Relaxed structures from a DFT study of P on Ge's site at the 30° Shockley partial in Ge (Fd-3m)

They can include metastable forms and reference structures, such as a clean host or a free molecule. Learned potentials proposed many of the starting structures, and made any amorphous part.

The defect in the perfect supercell (Ge575P, charge -1), relaxed in r2SCAN:
576
Lattice="20.8635 -19.6703 0 20.8635 19.6703 0 0 0 16.0607" pbc="T T T"
Ge 20.864 -17.21 -0.001
Ge 23.182 -16.39 0
Ge 18.544 -13.113 -0.001
Ge 25.5 -13.112 0
Ge 11.59 -10.654 -0.001
Ge 13.908 -9.834 0
Ge 20.862 -9.834 -0.001
Ge 27.819 -9.835 0
Ge 13.908 -7.376 -0.001
Ge 9.271 -6.556 0.001
Ge 16.226 -6.556 0
Ge 23.181 -6.555 -0.002
Ge 30.154 -6.543 0.008
Ge 9.272 -4.098 0
Ge 16.226 -4.098 -0.001
Ge 30.125 -4.09 0
Ge 37.098 -4.089 0.007
Ge 4.636 -3.277 0.001
Ge 11.589 -3.278 0.001
Ge 18.543 -3.277 0
Ge 25.495 -3.275 -0.001
Ge 32.448 -3.3 0.008
Ge 4.636 -0.819 0
Ge 11.589 -0.821 0
Ge 18.544 -0.819 0
Ge 39.411 -0.816 0
Ge 0.001 0.003 0.001
Ge 6.953 0 0.001
Ge 13.907 -0.001 0.001
Ge 20.861 0.001 0
Ge 27.814 0.003 -0.001
Ge 34.773 0 0.001
Ge 6.953 2.458 0
Ge 13.908 2.457 0.001
Ge 20.862 2.459 0
Ge 9.27 3.277 0.001
Ge 16.224 3.278 0.002
Ge 23.179 3.28 0
Ge 30.135 3.278 -0.001
Ge 37.09 3.279 -0.001
Ge 9.27 5.734 0
Ge 16.227 5.736 0.001
Ge 23.181 5.737 0
Ge 30.136 5.737 -0.001
Ge 11.588 6.548 0.001
Ge 18.545 6.555 0.002
Ge 25.498 6.558 0.001
Ge 32.453 6.558 0
Ge 11.585 9.006 0.007
Ge 18.549 9.013 0.002
Ge 25.499 9.016 0
Ge 20.865 9.836 0.002
Ge 27.817 9.836 0.001
Ge 20.864 12.294 0.002
Ge 27.817 12.294 0
Ge 23.181 13.116 0.002
Ge 23.183 15.573 0.001
Ge 18.553 16.398 0.001
Ge 19.705 -16.389 2.008
Ge 19.704 -13.932 2.006
Ge 26.657 -13.934 2.007
Ge 15.067 -13.113 2.007
Ge 22.022 -13.112 2.007
Ge 15.068 -10.655 2.006
Ge 22.023 -10.654 2.005
Ge 28.973 -10.659 2.008
Ge 10.43 -9.834 2.008
Ge 17.385 -9.834 2.007
Ge 24.341 -9.834 2.006
Ge 10.431 -7.376 2.008
Ge 17.386 -7.376 2.006
Ge 24.348 -7.376 2
Ge 31.29 -7.382 2.015
Ge 12.748 -6.556 2.008
Ge 19.704 -6.555 2.007
Ge 26.67 -6.555 2.001
Ge 33.596 -6.544 2.001
Ge 5.795 -4.098 2.008
Ge 12.749 -4.098 2.007
Ge 19.703 -4.097 2.007
Ge 26.656 -4.098 2.004
Ge 33.617 -4.091 2.015
Ge 8.112 -3.278 2.009
Ge 15.066 -3.278 2.008
Ge 22.02 -3.276 2.007
Ge 28.97 -3.273 2.012
Ge 35.934 -3.271 2.013
Ge 1.16 -0.818 2.008
Ge 8.113 -0.82 2.007
Ge 15.067 -0.82 2.007
Ge 22.021 -0.818 2.007
Ge 28.976 -0.817 2.004
Ge 35.934 -0.814 2.008
Ge 3.477 0.001 2.009
Ge 10.43 -0.001 2.009
Ge 17.383 0.001 2.009
Ge 24.338 0.002 2.007
Ge 31.298 -0.011 2.001
Ge 38.252 0.004 2.009
Ge 3.476 2.459 2.007
Ge 10.43 2.457 2.008
Ge 17.385 2.459 2.008
Ge 24.339 2.46 2.007
Ge 31.298 2.452 2.001
Ge 38.25 2.462 2.006
Ge 5.794 3.278 2.009
Ge 12.748 3.276 2.009
Ge 19.702 3.279 2.009
Ge 26.656 3.28 2.007
Ge 33.612 3.278 2.007
Ge 12.748 5.735 2.009
Ge 19.704 5.737 2.009
Ge 26.658 5.738 2.007
Ge 33.613 5.737 2.006
Ge 8.111 6.554 2.009
Ge 15.061 6.565 2.002
Ge 22.021 6.558 2.009
Ge 28.976 6.557 2.007
Ge 15.066 9.03 2.005
Ge 22.023 9.015 2.009
Ge 28.976 9.015 2.007
Ge 10.426 9.831 2.013
Ge 17.386 9.835 2.007
Ge 24.34 9.837 2.009
Ge 17.372 12.291 2.005
Ge 24.339 12.294 2.009
Ge 19.694 13.117 2.003
Ge 26.657 13.114 2.009
Ge 19.706 15.574 2.009
Ge 22.023 16.394 2.009
Ge 20.864 -17.21 4.015
Ge 23.181 -16.39 4.016
Ge 16.227 -13.931 4.014
Ge 23.18 -13.933 4.014
Ge 18.545 -13.111 4.015
Ge 25.497 -13.114 4.015
Ge 11.591 -10.655 4.014
Ge 18.545 -10.654 4.013
Ge 25.497 -10.656 4.014
Ge 13.908 -9.834 4.015
Ge 20.863 -9.833 4.014
Ge 27.814 -9.835 4.016
Ge 13.909 -7.376 4.014
Ge 20.866 -7.376 4.012
Ge 27.816 -7.378 4.014
Ge 9.27 -6.556 4.017
Ge 16.227 -6.556 4.015
Ge 23.185 -6.555 4.011
Ge 30.13 -6.553 4.019
Ge 9.272 -4.098 4.015
Ge 16.226 -4.098 4.014
Ge 23.18 -4.098 4.013
Ge 30.133 -4.096 4.015
Ge 37.094 -4.096 4.017
Ge 4.635 -3.278 4.016
Ge 11.589 -3.278 4.016
Ge 18.543 -3.276 4.016
Ge 25.496 -3.277 4.014
Ge 32.449 -3.273 4.02
Ge 4.636 -0.82 4.015
Ge 11.59 -0.82 4.015
Ge 18.543 -0.817 4.016
Ge 25.499 -0.819 4.013
Ge 32.455 -0.817 4.014
Ge 39.41 -0.817 4.015
Ge 0.001 0.003 4.016
Ge 6.953 0 4.016
Ge 13.907 0 4.016
Ge 20.861 0.002 4.016
Ge 27.816 0.003 4.014
Ge 34.772 0.004 4.016
Ge 6.953 2.457 4.015
Ge 13.908 2.458 4.015
Ge 20.862 2.46 4.016
Ge 27.817 2.461 4.013
Ge 34.773 2.462 4.014
Ge 9.27 3.276 4.016
Ge 16.223 3.284 4.015
Ge 23.179 3.28 4.016
Ge 30.136 3.275 4.011
Ge 37.09 3.281 4.015
Ge 9.27 5.734 4.015
Ge 16.224 5.744 4.012
Ge 23.181 5.738 4.016
Ge 30.137 5.734 4.012
Ge 11.587 6.554 4.017
Ge 18.542 6.558 4.016
Ge 25.498 6.558 4.016
Ge 32.453 6.557 4.015
Ge 11.589 9.011 4.017
Ge 18.545 9.016 4.016
Ge 25.499 9.016 4.016
Ge 13.904 9.836 4.017
Ge 20.861 9.837 4.016
Ge 27.816 9.835 4.016
Ge 13.913 12.291 4.006
Ge 20.855 12.294 4.012
Ge 27.816 12.293 4.016
Ge 16.225 13.118 4.017
Ge 23.175 13.115 4.015
Ge 23.181 15.573 4.016
Ge 18.547 16.396 4.017
Ge 19.704 -16.389 6.023
Ge 19.704 -13.932 6.021
Ge 26.656 -13.935 6.022
Ge 15.067 -13.111 6.022
Ge 22.021 -13.112 6.023
Ge 15.068 -10.653 6.021
Ge 22.021 -10.655 6.021
Ge 28.974 -10.658 6.021
Ge 10.431 -9.835 6.023
Ge 17.386 -9.833 6.022
Ge 24.338 -9.834 6.022
Ge 31.29 -9.836 6.023
Ge 10.431 -7.377 6.022
Ge 17.389 -7.376 6.021
Ge 24.339 -7.377 6.02
Ge 31.294 -7.378 6.02
Ge 12.749 -6.556 6.023
Ge 19.707 -6.555 6.022
Ge 26.654 -6.555 6.022
Ge 33.608 -6.553 6.024
Ge 5.794 -4.099 6.023
Ge 12.749 -4.098 6.022
Ge 19.703 -4.097 6.021
Ge 26.656 -4.097 6.02
Ge 33.615 -4.096 6.02
Ge 8.112 -3.278 6.024
Ge 15.066 -3.277 6.023
Ge 22.02 -3.277 6.022
Ge 28.971 -3.273 6.021
Ge 35.93 -3.273 6.023
Ge 1.159 -0.819 6.023
Ge 8.113 -0.821 6.023
Ge 15.067 -0.819 6.022
Ge 22.022 -0.819 6.021
Ge 28.976 -0.816 6.021
Ge 35.933 -0.816 6.021
Ge 3.477 0.001 6.024
Ge 10.43 -0.001 6.024
Ge 17.382 0.005 6.024
Ge 24.339 0.002 6.022
Ge 31.292 0.004 6.022
Ge 38.25 0.004 6.023
Ge 3.476 2.459 6.022
Ge 10.43 2.457 6.023
Ge 17.383 2.465 6.023
Ge 24.34 2.459 6.021
Ge 31.295 2.461 6.021
Ge 38.25 2.462 6.021
Ge 5.793 3.278 6.023
Ge 12.747 3.277 6.024
Ge 19.701 3.281 6.024
Ge 26.657 3.28 6.022
Ge 33.612 3.281 6.022
Ge 12.748 5.735 6.023
Ge 19.702 5.739 6.023
Ge 26.659 5.738 6.022
Ge 33.614 5.739 6.021
Ge 8.11 6.555 6.023
Ge 15.064 6.559 6.024
Ge 22.02 6.559 6.024
Ge 28.977 6.554 6.022
Ge 15.068 9.016 6.023
Ge 22.02 9.017 6.023
Ge 28.978 9.013 6.022
Ge 17.384 9.836 6.024
Ge 24.338 9.837 6.024
Ge 17.385 12.293 6.023
Ge 24.333 12.294 6.024
Ge 19.701 13.116 6.024
Ge 26.653 13.114 6.024
Ge 19.705 15.573 6.023
Ge 22.022 16.394 6.024
Ge 20.863 -17.21 8.03
Ge 23.18 -16.391 8.031
Ge 16.227 -13.931 8.029
Ge 23.18 -13.933 8.029
Ge 18.544 -13.111 8.03
Ge 25.497 -13.114 8.03
Ge 11.591 -10.655 8.03
Ge 18.545 -10.654 8.029
Ge 25.497 -10.656 8.028
Ge 13.908 -9.834 8.03
Ge 20.863 -9.833 8.03
Ge 27.813 -9.835 8.028
Ge 13.909 -7.376 8.029
Ge 20.866 -7.376 8.03
Ge 27.814 -7.378 8.027
Ge 9.271 -6.556 8.031
Ge 16.227 -6.556 8.03
Ge 23.184 -6.555 8.032
Ge 30.128 -6.552 8.022
Ge 9.272 -4.098 8.03
Ge 16.227 -4.098 8.029
Ge 23.18 -4.098 8.028
Ge 30.133 -4.095 8.026
Ge 37.092 -4.095 8.027
Ge 4.635 -3.278 8.032
Ge 11.589 -3.278 8.031
Ge 18.543 -3.276 8.03
Ge 25.495 -3.276 8.029
Ge 32.448 -3.271 8.022
Ge 4.635 -0.82 8.03
Ge 11.59 -0.82 8.03
Ge 18.544 -0.818 8.029
Ge 25.498 -0.818 8.029
Ge 32.455 -0.815 8.027
Ge 39.41 -0.817 8.029
Ge 0 0.002 8.031
Ge 6.953 0 8.031
Ge 13.907 0 8.031
Ge 20.861 0.002 8.03
Ge 27.815 0.004 8.029
Ge 34.771 0.005 8.028
Ge 6.953 2.458 8.03
Ge 13.908 2.459 8.03
Ge 20.863 2.46 8.029
Ge 27.817 2.461 8.029
Ge 34.773 2.462 8.029
Ge 9.27 3.277 8.031
Ge 16.223 3.285 8.034
Ge 23.18 3.28 8.03
Ge 30.136 3.276 8.032
Ge 37.09 3.282 8.03
Ge 9.27 5.735 8.029
Ge 16.223 5.746 8.034
Ge 23.181 5.738 8.029
Ge 30.137 5.735 8.03
Ge 11.587 6.555 8.03
Ge 18.542 6.559 8.033
Ge 25.498 6.558 8.03
Ge 32.453 6.558 8.03
Ge 11.588 9.012 8.027
Ge 18.543 9.017 8.031
Ge 25.499 9.016 8.03
Ge 13.903 9.836 8.032
Ge 20.86 9.837 8.033
Ge 27.817 9.835 8.03
Ge 13.912 12.291 8.04
Ge 20.853 12.295 8.035
Ge 27.817 12.293 8.029
Ge 16.224 13.118 8.032
Ge 23.174 13.115 8.035
Ge 23.181 15.573 8.031
Ge 18.546 16.396 8.031
Ge 19.704 -16.39 10.038
Ge 19.704 -13.932 10.037
Ge 26.656 -13.934 10.036
Ge 15.067 -13.112 10.038
Ge 22.021 -13.112 10.038
Ge 15.068 -10.654 10.037
Ge 22.022 -10.654 10.037
Ge 28.972 -10.658 10.034
Ge 10.431 -9.834 10.038
Ge 17.385 -9.834 10.038
Ge 24.339 -9.834 10.037
Ge 10.431 -7.376 10.037
Ge 17.386 -7.376 10.037
Ge 24.347 -7.377 10.039
Ge 31.286 -7.382 10.024
Ge 12.749 -6.556 10.038
Ge 19.704 -6.555 10.037
Ge 26.667 -6.554 10.042
Ge 33.59 -6.54 10.045
Ge 5.795 -4.098 10.038
Ge 12.749 -4.098 10.037
Ge 19.703 -4.097 10.036
Ge 26.654 -4.097 10.036
Ge 33.615 -4.088 10.024
Ge 8.112 -3.278 10.039
Ge 15.067 -3.278 10.038
Ge 22.02 -3.276 10.037
Ge 28.968 -3.271 10.029
Ge 35.933 -3.271 10.034
Ge 1.158 -0.819 10.038
Ge 8.113 -0.82 10.038
Ge 15.067 -0.82 10.037
Ge 22.021 -0.819 10.036
Ge 28.975 -0.815 10.036
Ge 35.933 -0.814 10.034
Ge 3.476 0.001 10.039
Ge 10.43 0 10.039
Ge 17.384 0.001 10.038
Ge 24.338 0.002 10.037
Ge 31.296 -0.009 10.043
Ge 38.25 0.004 10.037
Ge 3.476 2.459 10.037
Ge 10.43 2.458 10.038
Ge 17.385 2.46 10.037
Ge 24.34 2.46 10.036
Ge 31.298 2.453 10.04
Ge 38.25 2.462 10.036
Ge 5.793 3.278 10.039
Ge 12.748 3.277 10.039
Ge 19.703 3.279 10.038
Ge 26.657 3.281 10.037
Ge 33.612 3.28 10.038
Ge 12.748 5.736 10.037
Ge 19.704 5.737 10.037
Ge 26.659 5.738 10.037
Ge 33.613 5.738 10.037
Ge 8.11 6.555 10.037
Ge 15.061 6.567 10.048
Ge 22.021 6.558 10.038
Ge 28.976 6.557 10.038
Ge 15.063 9.033 10.044
Ge 22.023 9.015 10.038
Ge 28.977 9.015 10.037
Ge 10.426 9.831 10.034
Ge 17.384 9.837 10.043
Ge 24.34 9.836 10.039
Ge 17.367 12.293 10.045
Ge 24.339 12.294 10.038
Ge 19.692 13.117 10.048
Ge 26.657 13.114 10.038
Ge 19.705 15.574 10.037
Ge 22.023 16.394 10.039
Ge 20.863 -17.21 12.045
Ge 23.181 -16.39 12.046
Ge 16.227 -13.933 12.044
Ge 23.181 -13.932 12.044
Ge 18.544 -13.113 12.045
Ge 25.499 -13.112 12.046
Ge 11.591 -10.654 12.045
Ge 18.544 -10.655 12.044
Ge 25.498 -10.655 12.044
Ge 13.908 -9.834 12.045
Ge 20.862 -9.834 12.045
Ge 27.817 -9.835 12.044
Ge 13.909 -7.376 12.045
Ge 20.864 -7.376 12.044
Ge 9.271 -6.556 12.046
Ge 16.226 -6.556 12.045
Ge 23.181 -6.555 12.044
Ge 30.151 -6.541 12.032
Ge 9.272 -4.098 12.045
Ge 16.226 -4.098 12.044
Ge 23.179 -4.098 12.043
Ge 30.122 -4.088 12.039
Ge 37.099 -4.088 12.038
Ge 4.636 -3.277 12.046
Ge 11.589 -3.278 12.046
Ge 18.543 -3.277 12.045
Ge 25.495 -3.275 12.044
Ge 32.444 -3.298 12.033
Ge 4.636 -0.819 12.045
Ge 11.59 -0.82 12.045
Ge 18.544 -0.819 12.044
Ge 25.497 -0.817 12.043
Ge 39.41 -0.815 12.044
Ge 0 0.004 12.047
Ge 6.953 0.001 12.047
Ge 13.907 -0.001 12.046
Ge 20.861 0.001 12.045
Ge 27.813 0.004 12.044
Ge 34.773 0.001 12.044
Ge 6.953 2.458 12.045
Ge 13.908 2.457 12.045
Ge 20.863 2.459 12.045
Ge 27.817 2.461 12.044
Ge 34.772 2.461 12.044
Ge 9.27 3.277 12.047
Ge 16.225 3.278 12.046
Ge 23.18 3.28 12.045
Ge 30.135 3.278 12.045
Ge 37.09 3.279 12.045
Ge 9.269 5.735 12.044
Ge 16.228 5.736 12.045
Ge 23.181 5.738 12.045
Ge 30.136 5.737 12.044
Ge 11.587 6.547 12.047
Ge 18.545 6.555 12.047
Ge 25.498 6.558 12.046
Ge 32.453 6.558 12.045
Ge 11.585 9.005 12.038
Ge 18.548 9.013 12.045
Ge 25.5 9.016 12.045
Ge 20.864 9.836 12.047
Ge 27.817 9.836 12.046
Ge 20.865 12.293 12.045
Ge 27.817 12.294 12.045
Ge 23.181 13.115 12.047
Ge 23.182 15.573 12.045
Ge 18.554 16.399 12.046
Ge 27.829 -7.38 12.054
Ge 32.462 -0.829 12.055
Ge 13.893 9.833 12.069
Ge 13.893 12.305 12.067
Ge 16.223 13.129 12.071
Ge 31.321 -7.368 14.047
Ge 33.614 -4.128 14.047
Ge 19.701 -16.394 14.054
Ge 19.702 -13.935 14.052
Ge 26.662 -13.927 14.051
Ge 15.067 -13.112 14.053
Ge 22.02 -13.114 14.053
Ge 15.067 -10.654 14.052
Ge 22.021 -10.655 14.051
Ge 28.981 -10.642 14.051
Ge 10.43 -9.834 14.053
Ge 17.385 -9.834 14.053
Ge 24.338 -9.834 14.052
Ge 10.431 -7.376 14.053
Ge 17.386 -7.376 14.052
Ge 24.341 -7.377 14.05
Ge 12.748 -6.556 14.053
Ge 19.703 -6.555 14.053
Ge 26.658 -6.553 14.051
P 33.612 -6.557 14.056
Ge 5.795 -4.098 14.053
Ge 12.749 -4.098 14.053
Ge 19.702 -4.097 14.052
Ge 26.654 -4.096 14.05
Ge 8.112 -3.278 14.054
Ge 15.066 -3.278 14.053
Ge 22.02 -3.276 14.052
Ge 28.969 -3.272 14.052
Ge 35.942 -3.296 14.054
Ge 1.16 -0.817 14.053
Ge 8.112 -0.82 14.053
Ge 15.067 -0.82 14.053
Ge 22.02 -0.819 14.052
Ge 28.973 -0.815 14.05
Ge 35.92 -0.828 14.051
Ge 3.478 0.003 14.054
Ge 10.43 -0.001 14.054
Ge 17.384 0.001 14.054
Ge 24.337 0.002 14.052
Ge 31.292 0 14.052
Ge 38.245 -0.008 14.054
Ge 3.479 2.462 14.052
Ge 10.43 2.457 14.053
Ge 17.385 2.459 14.054
Ge 24.339 2.46 14.052
Ge 31.296 2.459 14.051
Ge 38.245 2.454 14.051
Ge 5.797 3.283 14.054
Ge 12.747 3.274 14.054
Ge 19.703 3.279 14.054
Ge 26.656 3.28 14.053
Ge 33.612 3.28 14.053
Ge 12.749 5.732 14.053
Ge 19.705 5.736 14.053
Ge 26.658 5.738 14.052
Ge 33.613 5.738 14.052
Ge 15.066 6.549 14.054
Ge 8.119 6.564 14.054
Ge 22.022 6.557 14.054
Ge 28.976 6.557 14.053
Ge 15.076 9.006 14.054
Ge 22.024 9.015 14.054
Ge 28.977 9.015 14.052
Ge 10.452 9.831 14.054
Ge 17.39 9.832 14.056
Ge 24.34 9.836 14.054
Ge 17.398 12.289 14.054
Ge 24.34 12.294 14.054
Ge 19.712 13.118 14.055
Ge 26.658 13.114 14.054
Ge 19.709 15.575 14.053
Ge 22.026 16.396 14.055
Ge 27.831 -7.38 16.046
Ge 32.462 -0.831 16.046
Ge 13.896 9.83 16.044
Ge 13.899 12.301 16.037
Ge 16.228 13.128 16.044
Ge 16.227 -13.933 16.059
Ge 23.182 -13.932 16.059
Ge 18.544 -10.655 16.059
Ge 25.499 -10.654 16.058
Ge 20.863 -7.376 16.059
Ge 23.179 -4.097 16.059
Ge 25.497 -0.818 16.059
Ge 27.817 2.461 16.059
Ge 34.772 2.46 16.058
